Relaxed structures from a DFT study of one HF molecule in porous organosilicate glass (SiCOH) with two methyl groups to three Si (modelled as Si27C18O45H54)

They can include metastable forms, forms that only their symmetry keeps from distorting, and reference structures, such as a clean host or a free molecule. Many lattices were held, and may come from another functional. Learned potentials proposed many of the starting structures, and made any amorphous part.

A cell of the film with one added HF (18 C, 1 F, 55 H, 45 O and 27 Si atoms), relaxed in r2SCAN+rVV10:
146
Lattice="13.3844 -0.1208 0.0651 -0.1024 13.5384 -0.6705 0.1121 -0.6492 11.4552" pbc="T T T"
H 11.652 6.797 -0.164
O 6.378 4.781 0.09
O 10.32 12.105 0.238
H 0.482 6.86 0.298
C 0.908 7.869 0.268
C 7.481 11.925 0.283
H 2.67 0.235 0.358
H 11.316 5.141 0.397
Si 8.493 1.981 0.529
H 7.477 10.847 0.476
Si 11.807 11.523 0.524
H 0.142 8.582 0.587
H 1.87 12.411 0.561
C 2.607 13.217 0.629
H 6.579 12.351 0.735
H 3.599 12.762 0.702
O 12.168 1.329 0.772
O 5.034 1.684 0.779
H 1.732 7.886 0.985
Si 8.994 12.706 0.977
O 9.087 0.783 1.423
O 11.745 10.176 1.405
O 12.664 12.64 1.351
O 7.853 3.102 1.513
H 1.897 10.382 1.523
Si 6.783 4.334 1.593
H 8.37 6.114 2.058
Si 12.702 0.728 2.171
Si 4.912 2.167 2.321
H 2.91 9.158 2.296
O 0.794 1.425 2.429
O 5.417 3.746 2.35
H 4.406 5.121 2.512
C 7.462 5.742 2.542
F 4.064 6.009 2.548
H 11.211 7.339 2.545
H 9.714 8.282 2.529
C 2.404 10.115 2.454
H 6.735 6.558 2.595
H 3.174 10.871 2.641
O 9.088 12.408 2.567
Si 2.286 0.821 2.676
O 3.349 2.067 2.754
C 10.674 8.153 3.041
Si 11.631 9.721 2.972
H 6.988 1.085 3.143
O 11.68 1.158 3.343
H 5.542 0.131 3.545
C 5.943 1.148 3.46
H 7.723 5.442 3.561
O 13.123 9.512 3.554
O 10.878 10.896 3.806
Si 1.256 10.028 3.898
Si 9.733 12.031 4.011
O 2.278 0.079 4.133
H 1.837 5.199 4.085
H 10.467 7.848 4.071
H 4.723 8.234 4.237
H 5.926 1.59 4.462
H 3.314 4.397 4.606
Si 1.165 13.059 4.607
H 4.717 9.939 4.73
O 1.249 11.457 4.676
H 7.911 10.561 4.757
Si 11.804 0.761 4.929
C 2.286 4.623 4.901
O 13.141 -0.154 5.034
H 1.739 3.679 4.988
O 1.763 8.909 4.957
C 4.628 8.911 5.094
C 8.417 11.448 5.152
O 10.53 -0.174 5.315
H 7.664 12.228 5.299
H 12.663 2.936 5.626
H 12.19 7.582 5.645
H 3.502 2.503 5.835
H 5.468 8.718 5.77
Si 3.022 8.582 5.934
C 11.903 2.242 6.002
H 4.069 11.918 6.009
H 10.954 2.785 6.054
H 8.837 11.196 6.131
H 4.503 1.113 6.256
O 2.963 7.018 6.325
H 5.503 12.891 6.408
Si 2.217 5.585 6.46
H 12.943 8.838 6.628
O 1.691 0.098 6.711
C 3.877 1.909 6.671
C 12.298 7.956 6.667
C 4.828 12.111 6.774
O 0.657 5.818 6.857
H 5.414 11.195 6.901
H 12.195 1.964 7.02
H 11.309 8.257 7.028
H 11.793 12.018 7.165
H 4.498 2.553 7.299
O 2.869 9.464 7.287
H 9.736 0.801 7.415
Si 2.509 1.145 7.634
O 2.99 4.802 7.67
Si 13.001 6.643 7.741
H 11.242 10.43 7.722
H 7.17 3.915 7.831
C 11.547 11.426 8.053
H 8.332 1.556 8.197
O 1.438 2.236 8.193
O 11.772 5.704 8.278
C 9.249 0.985 8.377
O 0.843 10.723 8.399
Si 4.059 12.599 8.378
H 10.695 11.898 8.552
Si 2.328 10.126 8.652
H 8.953 0.018 8.796
C 7.397 4.256 8.847
H 7.498 5.346 8.812
O 3.105 0.29 8.887
O 10.696 3.372 8.989
O 0.404 7.399 8.955
H 8.367 3.849 9.135
O 3.333 11.323 9.072
Si 12.984 11.332 9.194
Si 3.244 5.004 9.258
O 13.253 3.915 9.432
Si 11.753 4.542 9.412
Si 10.362 1.876 9.533
Si 1.104 3.027 9.569
O 4.788 4.769 9.626
O 0.072 12.943 9.604
O 11.777 1.083 9.684
O 2.813 6.493 9.679
O 5.603 2.248 9.912
O 2.266 9.041 9.852
Si 6.042 3.828 10.006
Si 1.623 7.55 10.024
O 5.327 -0.415 10.054
O 2.381 3.883 10.059
O 12.616 10.517 10.567
Si 12.933 0.71 10.748
O 0.724 1.938 10.701
H 7.52 11.431 10.658
Si 5.857 0.905 10.792
O 7.45 0.722 11.021
O 9.711 2.015 11.029
H 10.168 5.425 11.033
C 11.244 5.216 11.05

A cell of the film with one added HF (18 C, 1 F, 55 H, 45 O and 27 Si atoms), relaxed in r2SCAN+rVV10:
146
Lattice="13.3844 -0.1208 0.0651 -0.1024 13.5384 -0.6705 0.1121 -0.6492 11.4552" pbc="T T T"
H 11.825 6.758 -0.276
C 7.525 11.953 0.114
O 10.354 12.163 0.133
H 2.715 0.226 0.295
O 6.016 4.742 0.343
H 11.471 5.106 0.287
C 1.018 7.811 0.324
H 7.532 10.872 0.288
H 0.608 6.796 0.351
H 1.829 12.381 0.391
Si 8.495 2.026 0.456
Si 11.817 11.542 0.455
H 6.602 12.358 0.54
C 2.598 13.146 0.529
H 3.568 12.645 0.602
O 12.232 1.338 0.713
H 0.26 8.503 0.704
O 5.112 1.546 0.887
Si 9.009 12.74 0.862
H 1.879 7.826 0.997
O 11.71 10.189 1.324
O 12.673 12.636 1.312
O 9.08 0.821 1.354
O 7.879 3.178 1.404
H 1.8 10.452 1.531
Si 6.679 4.251 1.749
Si 12.741 0.728 2.116
H 8.123 6.185 2.106
H 2.837 9.235 2.284
O 0.844 1.382 2.393
H 10.996 7.379 2.382
O 9.088 12.399 2.444
Si 4.993 1.943 2.459
H 9.542 8.383 2.474
C 2.299 10.17 2.462
Si 2.297 0.682 2.639
O 5.544 3.464 2.628
C 7.353 5.669 2.687
H 3.039 10.945 2.687
O 3.416 1.849 2.854
H 6.552 6.374 2.924
C 10.519 8.197 2.933
Si 11.553 9.715 2.882
H 7.041 0.782 3.177
O 11.708 1.182 3.269
H 5.614 -0.234 3.464
C 5.995 0.793 3.498
F 4.123 6.47 3.451
O 13.026 9.402 3.475
H 7.806 5.333 3.625
O 10.874 10.925 3.731
Si 1.122 9.993 3.871
Si 9.713 12.053 3.904
O 2.198 -0.161 4.035
H 10.349 7.861 3.96
H 1.453 4.913 4.156
H 4.744 8.685 4.157
H 3.794 6.553 4.341
H 5.979 1.123 4.542
H 3.027 4.183 4.454
Si 1.091 12.99 4.576
H 7.916 10.555 4.653
O 1.004 11.388 4.7
Si 11.766 0.81 4.862
C 2.075 4.444 4.926
O 1.668 8.873 4.916
H 4.465 10.271 4.888
C 8.384 11.471 5.029
O 13.113 -0.067 5.064
C 4.527 9.201 5.096
H 7.603 12.233 5.121
O 10.49 -0.141 5.205
H 1.58 3.518 5.236
H 12.505 3.04 5.494
H 12.157 7.715 5.72
H 3.588 2.484 5.831
Si 2.968 8.555 5.83
H 5.371 9.038 5.775
C 11.795 2.315 5.906
O 3.109 6.913 5.862
H 4.454 12.161 5.901
H 10.819 2.804 5.975
H 8.781 11.269 6.029
H 4.583 1.078 6.2
Si 2.252 5.584 6.351
O 1.76 0.023 6.631
C 3.951 1.851 6.643
C 12.299 8.071 6.745
H 12.937 8.956 6.701
C 5.101 12.253 6.779
H 12.129 2.074 6.92
O 0.793 6.06 6.853
H 5.697 11.339 6.859
H 11.321 8.354 7.146
H 11.872 12.035 7.096
H 5.894 -0.454 7.275
H 4.567 2.466 7.306
O 2.721 9.128 7.324
H 9.773 0.761 7.358
Si 2.571 1.062 7.567
O 3.088 4.903 7.573
H 11.259 10.478 7.677
Si 13.036 6.734 7.762
C 11.605 11.464 7.993
H 8.379 1.552 8.12
O 1.511 2.172 8.108
O 11.835 5.698 8.167
C 9.286 0.971 8.314
H 7.448 3.85 8.259
Si 4.147 12.552 8.329
O 0.9 10.728 8.358
H 10.774 11.977 8.487
Si 2.339 10.033 8.61
H 8.973 0.019 8.754
O 3.134 0.184 8.819
O 10.725 3.371 8.903
O 3.458 11.174 8.851
O 0.353 7.407 9.062
Si 13.036 11.349 9.139
O 13.3 3.871 9.235
Si 3.279 5.041 9.181
C 7.487 4.174 9.303
Si 11.812 4.523 9.292
H 7.638 5.259 9.302
Si 1.15 3.004 9.449
Si 10.396 1.876 9.462
O 11.817 1.091 9.624
O 4.808 4.785 9.593
O 2.818 6.519 9.613
H 8.362 3.725 9.773
O 2.401 3.899 9.928
O 2.25 9.056 9.9
O 5.458 2.23 10.041
O 5.292 -0.458 10.127
Si 1.635 7.548 10.061
O 0.232 -0.578 10.212
Si 5.935 3.798 10.209
O 12.657 10.539 10.512
H 7.6 11.476 10.49
O 0.763 1.962 10.621
Si 12.979 0.724 10.684
O 7.447 0.77 10.945
Si 5.831 0.869 10.854
O 9.745 2.012 10.955
C 11.385 5.193 10.955
H 10.315 5.426 10.988
